Monoclinic NaLi3Be2Te2S2 from first principles

This crystal was built from Na2BeS2 (Ibam; itself a constructed crystal) by replacing 75% of the Na by Li in an ordered pattern, then replacing 50% of the S by Te in an ordered pattern.

Method
Structure relaxed by HSE06 in our DFT code. Relaxed separately: r2SCAN (our DFT code), the machine-learned potential PET-MAD-S 1.6 and r2SCAN+rVV10 (our DFT code).

Computing times, on virtual CPUs of a shared AMD EPYC server
Method | k-points | One run
HSE06 (our DFT code) | 4×4×4 | 60 s on 2 CPUs
r2SCAN (our DFT code) | 7×7×7 | 2.6 min on 1 CPU
r2SCAN+rVV10 (our DFT code) | 7×7×7 | 71 s on 1 CPU
HISS (our DFT code) | 3×3×3 | 54 s on 1 CPU
HSE06+BSE (VASP) | 6×6×6 | not given
PET-MAD-S 1.6 | n/a | under 1 s on 1 CPU
One run is the wall time to compute the 10-atom cell from scratch, at fixed geometry with those k-points, plus any analysis of its bands, orbitals and charges, which differs between methods. Semilocal runs correct the energies, forces and stresses of HSE06 (our DFT code) and HISS (our DFT code) for a coarse k-mesh, and a single run's time leaves them out. The time of a method with +BSE in its name includes its semilocal bands and screening, but not the run whose gap it borrows.

A machine-learned potential finds that this structure, once disturbed, distorts and gains at least 17 meV per atom. Spin-orbit coupling is left out of the properties listed below, though the crystal holds Te. The formation energy's elemental references include the S8 molecule.

Structure
The crystal is monoclinic (Cm). Its primitive cell in extended XYZ format, in Å:
10
Lattice="-3.1254 5.521 2.8478 3.1254 -5.521 2.8478 3.0537 5.4814 -2.8478" pbc="T T T"
Be -0.012 0.257 4.271
Be -0.012 0.257 1.425
Li 1.118 3.925 2.848
Li 2.45 1.402 0
Li 1.996 -1.842 2.848
Na 0.677 6.946 0
S 0.978 1.376 2.848
S 4.923 1.156 0
Te 1.731 4.063 0
Te -1.634 4.387 2.848

Stability
At 0 K, HSE06 finds it unstable, with imaginary vibration at the zone centre (down to 71i cm⁻¹).

Properties
Method | Band gap (eV) | Formation energy (eV/atom) | Volume per atom (Å³) | Harmonic-mean electron mass (m_e)
HSE06 | 3.47 | −1.003 | 19.36 | n/a
r2SCAN | 3.18 | −1.039 | 19.55 | 0.513
PET-MAD-S 1.6 | n/a | −1.061 | 19.47 | n/a
r2SCAN+rVV10 | 3.14 | −1.051 | 19.23 | 0.513

Excitons were added by the Bethe-Salpeter equation (HSE06+BSE, in VASP), on r2SCAN bands moved rigidly to the gap of HSE06. The equation's k-mesh and limited bands can put its refractive index 5% off, or 10% near the absorption edge. HSE06's gap is often 1 to 3 eV too narrow in a wide-gap crystal, and about 1 eV in a thin film, which puts the excitons too low by as much, and an index up to 15% too high. In HSE06+BSE, the mean refractive index at 589 nm is 2.61.